Relaxed structures from a DFT study of interstitial N at the coincidence interface of tetragonal MoSi2(110) with β-Si3N4(0001)

They can include metastable forms and reference structures, such as a clean host or a free molecule. Learned potentials proposed many of the starting structures, and made any amorphous part.

A slab (Mo18N33Si60), relaxed in r2SCAN with the first 23 atoms held:
111
Lattice="6.7653 3.9183 0 -6.7868 3.9183 0 0 0 36.77" pbc="T T F"
N -0.237 2.461 15.292
N -4.623 2.764 15.269
Si 3.913 4.116 15.349
N -2.154 6.42 15.278
Si 1.504 2.248 15.356
Si 1.093 5.274 15.412
N 2.167 3.876 15.477
N 2.047 1.276 16.677
Si -4.085 3.576 16.692
N 4.467 5.071 16.654
Si -1.153 2.476 16.771
N -2.33 3.887 16.775
N 0.05 5.395 16.824
Si -1.728 5.633 16.766
Si 1.743 1.267 18.424
Si 4.189 4.919 18.395
Si -0.14 4.968 18.615
Si -2.494 3.752 18.793
Mo 1.912 6.416 18.927
Mo -0.333 2.449 19.139
Si 2.005 3.74 19.099
Si 6.443 3.812 19.066
Mo -2.563 6.351 19.054
N -1.399 1.303 5.787
N -0.759 2.127 6.458
N 2.366 3.995 6.45
Si 2.559 2.245 6.661
N -4.609 2.809 6.718
Si 4.118 4.233 6.763
N -2.444 6.427 6.833
Si 1.41 5.318 6.929
N -2.372 3.893 8.049
N 2.023 1.425 8.119
Si -4.153 3.671 8.07
N 0.111 5.235 8.083
Si -1.674 5.494 8.094
Si -1.399 2.457 8.172
N 4.398 4.96 8.282
Si 1.439 2.264 9.536
N -0.318 2.441 9.543
N 2.155 3.883 9.526
N -4.669 2.862 9.567
Si 3.924 4.032 9.634
Si 1.106 5.314 9.598
N -2.082 6.356 9.583
N 1.925 1.403 10.989
Si -1.311 2.437 11.014
Si -4.135 3.7 10.998
N -2.364 3.864 10.991
N 4.437 4.903 11.043
N 0.125 5.3 11.03
Si -1.637 5.48 11.022
N -0.31 2.431 12.438
N -4.638 2.843 12.434
N -2.116 6.357 12.449
Si 1.454 2.255 12.453
N 2.173 3.875 12.477
Si 3.938 4.058 12.482
Si 1.12 5.302 12.487
N 1.956 1.386 13.879
Si -1.288 2.449 13.899
Si -4.115 3.68 13.876
N -2.35 3.874 13.924
N 4.438 4.932 13.887
N 0.123 5.305 13.925
Si -1.639 5.499 13.899
Si -3.728 3.094 21.124
Si 3.069 1.777 21.21
Si 5.296 3.089 21.207
Si 0.798 5.722 21.202
Mo 0.807 0.473 21.29
Si -1.467 1.788 21.253
Si 0.805 3.095 21.255
Mo -1.461 4.401 21.275
Mo 3.047 4.416 21.296
Si 1.934 1.135 23.497
Mo -0.326 2.44 23.529
Mo 4.189 2.445 23.522
Si -2.578 3.757 23.455
Si 1.942 3.759 23.473
Si 6.459 3.754 23.468
Si -0.344 5.05 23.478
Si 4.179 5.055 23.51
Mo 1.926 6.365 23.515
Si -3.718 3.095 25.745
Si 0.804 5.715 25.747
Mo 0.812 0.486 25.767
Si -1.444 1.796 25.76
Si 3.074 1.795 25.755
Si 0.8 3.096 25.758
Si 5.318 3.092 25.753
Mo -1.457 4.404 25.764
Mo 3.06 4.403 25.769
Si 1.924 1.128 28.037
Mo -0.323 2.444 28.009
Mo 4.195 2.444 28.009
Si -2.57 3.76 28.038
Si 1.948 3.76 28.041
Si 6.465 3.759 28.04
Si -0.346 5.047 28.035
Si 4.171 5.047 28.038
Mo 1.925 6.362 28.006
Mo 0.812 0.484 30.199
Mo -1.458 4.403 30.199
Mo 3.059 4.403 30.2
Si -1.428 1.811 30.274
Si 3.089 1.811 30.273
Si -3.735 3.077 30.273
Si 0.782 3.076 30.275
Si 5.299 3.076 30.274
Si 0.82 5.729 30.27

A slab (Mo18N32Si60), relaxed in r2SCAN with the first 23 atoms held:
110
Lattice="6.7653 3.9183 0 -6.7868 3.9183 0 0 0 36.77" pbc="T T F"
N -0.237 2.461 15.292
N -4.623 2.764 15.269
Si 3.913 4.116 15.349
N -2.154 6.42 15.278
Si 1.504 2.248 15.356
Si 1.093 5.274 15.412
N 2.167 3.876 15.477
N 2.047 1.276 16.677
Si -4.085 3.576 16.692
N 4.467 5.071 16.654
Si -1.153 2.476 16.771
N -2.33 3.887 16.775
N 0.05 5.395 16.824
Si -1.728 5.633 16.766
Si 1.743 1.267 18.424
Si 4.189 4.919 18.395
Si -0.14 4.968 18.615
Si -2.494 3.752 18.793
Mo 1.912 6.416 18.927
Mo -0.333 2.449 19.139
Si 2.005 3.74 19.099
Si 6.443 3.812 19.066
Mo -2.563 6.351 19.054
N 2.435 4.112 6.409
N -1.135 1.671 6.472
N -4.651 2.942 6.678
Si 4.456 4.456 6.829
N 4.449 2.648 6.906
Si 1.466 5.416 6.911
Si 2.752 2.609 7.055
Si -1.44 2.396 8.011
Si -4.103 3.712 8.039
N -2.334 3.942 8.023
N 2.069 1.496 8.109
N 0.169 5.268 8.074
Si -1.599 5.512 8.123
N 4.188 5.059 8.42
Si 1.373 2.263 9.549
N -0.359 2.403 9.476
N -4.681 2.91 9.547
N 2.121 3.858 9.559
Si 1.121 5.34 9.593
N -2.058 6.378 9.605
Si 3.891 4.038 9.693
N 1.909 1.405 10.987
Si -1.326 2.431 10.967
Si -4.136 3.711 10.986
N -2.366 3.871 10.992
N 0.134 5.309 11.029
Si -1.631 5.483 11.028
N 4.421 4.905 11.09
Si 1.443 2.257 12.448
N -0.319 2.436 12.417
N -4.637 2.847 12.43
N 2.172 3.873 12.496
Si 3.937 4.054 12.505
Si 1.124 5.303 12.484
N -2.116 6.354 12.461
N 1.95 1.386 13.881
Si -1.286 2.45 13.883
Si -4.116 3.682 13.867
N -2.35 3.873 13.934
N 4.441 4.933 13.904
N 0.125 5.305 13.93
Si -1.637 5.495 13.898
Si -3.728 3.094 21.124
Si 5.297 3.088 21.207
Si -3.718 5.694 21.209
Si 0.798 5.721 21.201
Mo 0.807 0.472 21.291
Si -1.466 1.788 21.253
Si 0.805 3.095 21.254
Mo -1.461 4.4 21.274
Mo 3.048 4.416 21.296
Si 1.934 1.134 23.497
Mo -0.326 2.44 23.528
Mo 4.189 2.444 23.522
Si -2.577 3.756 23.455
Si 1.942 3.758 23.473
Si 6.459 3.753 23.468
Si -0.343 5.049 23.478
Si 4.179 5.054 23.509
Mo 1.926 6.364 23.515
Si -3.718 3.095 25.745
Si 0.804 5.714 25.747
Mo 0.812 0.485 25.767
Si -1.444 1.796 25.76
Si 3.075 1.794 25.755
Si 0.801 3.095 25.758
Si 5.318 3.092 25.753
Mo -1.456 4.404 25.764
Mo 3.06 4.403 25.769
Si 1.924 1.128 28.037
Mo -0.323 2.445 28.009
Mo 4.195 2.444 28.008
Si -2.569 3.76 28.037
Si 1.948 3.76 28.041
Si 6.466 3.76 28.039
Si -0.346 5.047 28.035
Si 4.172 5.047 28.038
Mo 1.926 6.363 28.006
Mo 0.812 0.484 30.199
Mo -1.458 4.403 30.199
Mo 3.06 4.404 30.2
Si -1.428 1.811 30.273
Si 3.09 1.811 30.272
Si -3.735 3.077 30.273
Si 0.782 3.077 30.276
Si 5.299 3.077 30.275
Si 0.82 5.73 30.268
